Relaxed crystal structures

ZnFeO2 (Cm), relaxed in r2SCAN+U:
{"group": "Cm", "cell": {"a": 5.508, "b": 3.324, "c": 5.295, "beta": 94.37}, "sites": [["Zn", "2a", 0, 0, 0], ["Fe", "2a", 0.2929, 0, 0.4941], ["O", "2a", 0.3517, 0, 0.1212], ["O", "2a", 0.9695, 0, 0.6283]]}

Fe3GaO4F4 (Pmc21), relaxed in r2SCAN+U:
{"group": "Pmc2_1", "cell": {"a": 3.039, "b": 9.901, "c": 9.492}, "sites": [["Ga", "2a", 0, 0.8729, 0.847], ["Fe", "2a", 0, 0.3673, 0.8505], ["Fe", "2b", 0.5, 0.1191, 0.6609], ["Fe", "2b", 0.5, 0.6205, 0.6675], ["O", "2a", 0, 0.7178, 0.7372], ["O", "2a", 0, 0.2151, 0.7312], ["O", "2b", 0.5, 0.9649, 0.78], ["O", "2b", 0.5, 0.465, 0.781], ["F", "2a", 0, 0.9712, 0.0328], ["F", "2a", 0, 0.4684, 0.0424], ["F", "2b", 0.5, 0.7811, 0.9697], ["F", "2b", 0.5, 0.2769, 0.9735]]}

Fe3GaO4F4 (Pm), relaxed in r2SCAN+U:
{"group": "Pm", "cell": {"a": 6.542, "b": 3.035, "c": 6.52, "beta": 90.23}, "sites": [["Ga", "1a", 0.225, 0, 0.241], ["Fe", "1a", 0.7795, 0, 0.7624], ["Fe", "1b", 0.7655, 0.5, 0.2276], ["Fe", "1b", 0.2441, 0.5, 0.7768], ["O", "1a", 0.2681, 0, 0.9552], ["O", "1a", 0.7456, 0, 0.0493], ["O", "1b", 0.0563, 0.5, 0.264], ["O", "1b", 0.9577, 0.5, 0.7401], ["F", "1a", 0.27, 0, 0.5488], ["F", "1a", 0.7391, 0, 0.4461], ["F", "1b", 0.4447, 0.5, 0.2638], ["F", "1b", 0.5596, 0.5, 0.7348]]}

Fe3SnO5F3 (Pm), relaxed in r2SCAN+U:
{"group": "Pm", "cell": {"a": 6.533, "b": 3.094, "c": 6.713, "beta": 90}, "sites": [["Sn", "1a", 0.25, 0, 0.243], ["Fe", "1a", 0.7702, 0, 0.7636], ["Fe", "1b", 0.748, 0.5, 0.2238], ["Fe", "1b", 0.2311, 0.5, 0.7744], ["O", "1a", 0.2556, 0, 0.9415], ["O", "1a", 0.746, 0, 0.046], ["O", "1b", 0.048, 0.5, 0.2622], ["O", "1b", 0.9464, 0.5, 0.7413], ["O", "1b", 0.4501, 0.5, 0.2642], ["F", "1a", 0.2561, 0, 0.5609], ["F", "1a", 0.7457, 0, 0.4472], ["F", "1b", 0.5499, 0.5, 0.7365]]}

Fe3TiO5F3 (Pm), relaxed in r2SCAN+U:
{"group": "Pm", "cell": {"a": 6.492, "b": 3.011, "c": 6.644, "beta": 89.99}, "sites": [["Ti", "1a", 0.25, 0, 0.235], ["Fe", "1a", 0.7697, 0, 0.7654], ["Fe", "1b", 0.7477, 0.5, 0.2288], ["Fe", "1b", 0.2334, 0.5, 0.7706], ["O", "1a", 0.2559, 0, 0.9521], ["O", "1a", 0.744, 0, 0.0466], ["O", "1b", 0.0556, 0.5, 0.2572], ["O", "1b", 0.9494, 0.5, 0.7402], ["O", "1b", 0.4404, 0.5, 0.2588], ["F", "1a", 0.2579, 0, 0.5573], ["F", "1a", 0.7434, 0, 0.4492], ["F", "1b", 0.549, 0.5, 0.7364]]}

Fe3GaO4F4 (Pm), relaxed in r2SCAN+U:
{"group": "Pm", "cell": {"a": 9.361, "b": 3.042, "c": 4.61, "beta": 90.28}, "sites": [["Ga", "1a", 0, 0, 0.035], ["Fe", "1a", 0.5034, 0, 0.0341], ["Fe", "1b", 0.2516, 0.5, 0.4465], ["Fe", "1b", 0.7551, 0.5, 0.4503], ["O", "1a", 0.1559, 0, 0.2892], ["O", "1a", 0.6584, 0, 0.2962], ["O", "1b", 0.4081, 0.5, 0.1908], ["O", "1b", 0.9069, 0.5, 0.1788], ["F", "1a", 0.3529, 0, 0.6925], ["F", "1a", 0.8608, 0, 0.692], ["F", "1b", 0.0998, 0.5, 0.796], ["F", "1b", 0.6063, 0.5, 0.7918]]}

FeO(OH) (R3m), relaxed in r2SCAN+U:
{"group": "R3m", "cell": {"a": 3.057, "c": 13.905}, "sites": [["Fe", "3a", 0, 0, 0], ["O", "3a", 0, 0, 0.4143], ["O", "3a", 0, 0, 0.6026], ["H", "3a", 0, 0, 0.4864]]}

Fe3GaO4F4 (P21/m), relaxed in r2SCAN+U:
{"group": "P2_1/m", "cell": {"a": 6.536, "b": 6.076, "c": 6.52, "beta": 90.22}, "sites": [["Ga", "2e", 0.2236, 0.25, 0.2385], ["Fe", "2e", 0.7782, 0.25, 0.76], ["Fe", "4f", 0.7607, 0.0015, 0.2253], ["O", "2e", 0.2625, 0.25, 0.9518], ["O", "2e", 0.7404, 0.25, 0.0465], ["O", "4f", 0.05, 0.0022, 0.2618], ["F", "2e", 0.2643, 0.25, 0.5492], ["F", "2e", 0.7343, 0.25, 0.446], ["F", "4f", 0.4423, 0.0088, 0.2644]]}

Fe3GaO4F4 (P1), relaxed in r2SCAN+U:
{"group": "P1", "cell": {"a": 4.577, "b": 5.63, "c": 5.038, "alpha": 89.64, "beta": 90.31, "gamma": 90.08}, "sites": [["Ga", "1a", 0.04, 0.175, 0.25], ["Fe", "1a", 0.4514, 0.3492, 0.749], ["Fe", "1a", 0.037, 0.8526, 0.7514], ["Fe", "1a", 0.4472, 0.6774, 0.2522], ["O", "1a", 0.2674, 0.4047, 0.418], ["O", "1a", 0.2176, 0.1227, 0.9192], ["O", "1a", 0.2774, 0.6232, 0.9197], ["O", "1a", 0.2161, 0.907, 0.4185], ["F", "1a", 0.73, 0.6409, 0.5804], ["F", "1a", 0.7606, 0.8869, 0.0799], ["F", "1a", 0.743, 0.3748, 0.0851], ["F", "1a", 0.7625, 0.1425, 0.5674]]}
